Relaxed surfaces of Sc3As2Te (I4/mmm)

Miller indices refer to the conventional cell with roughly a = 4.0 Å, c = 16.7 Å. A slab's termination, or an adsorbate's site, needn't be the most stable one. Unless it was free, the lattice is the bulk crystal's, which may come from another functional.

A (001) slab (2 As, 3 Sc and 1 Te atoms), relaxed in RPBE with the first 3 atoms held:
6
Lattice="4.0253 0 0 0 4.0253 0 0 0 20.5989" pbc="T T F"
As 0 0 6.175
Sc 2.013 2.013 6.442
Sc 0 0 8.894
As 2.013 2.013 9.059
Sc 2.013 2.013 11.624
Te 0 0 12.238

A (001) slab (2 As, 3 Sc and 1 Te atoms), relaxed in RPBE with the first 3 atoms held:
6
Lattice="4.0253 0 0 0 4.0253 0 0 0 20.5989" pbc="T T F"
Te 0 0 5.816
Sc 2.013 2.013 6.426
As 2.013 2.013 8.988
Sc 0 0 9.078
Sc 2.013 2.013 11.628
As 0 0 11.84

A (001) slab with N added as an adsorbate (4 As, 1 N, 6 Sc and 2 Te atoms), relaxed in RPBE with the first 6 atoms held:
13
Lattice="4.0253 4.0253 0 -4.0253 4.0253 0 0 0 20.5989" pbc="T T F"
Te 0 0 5.816
Te 0 4.025 5.816
Sc -2.013 2.013 6.426
Sc 2.013 2.013 6.426
As -2.013 2.013 8.988
As 2.013 2.013 8.988
Sc -0.02 4.025 9.037
Sc 4.005 4.025 9.093
As 3.781 4.025 11.702
Sc -1.955 2.333 11.77
As 0.372 4.025 11.801
Sc -1.955 5.718 11.77
N -1.348 4.025 12.669

A (001) slab (4 As, 6 Sc and 2 Te atoms), relaxed in RPBE with the first 6 atoms held:
12
Lattice="4.0253 4.0253 0 -4.0253 4.0253 0 0 0 20.5989" pbc="T T F"
Te 0 0 5.816
Te 0 4.025 5.816
Sc -2.013 2.013 6.426
Sc 2.013 2.013 6.426
As -2.013 2.013 8.988
As 2.013 2.013 8.988
Sc 0.001 0 9.076
Sc -0.001 4.025 9.076
Sc -2.009 2.013 11.627
Sc -2.009 6.038 11.627
As -4.023 4.025 11.841
As 0.002 4.025 11.841
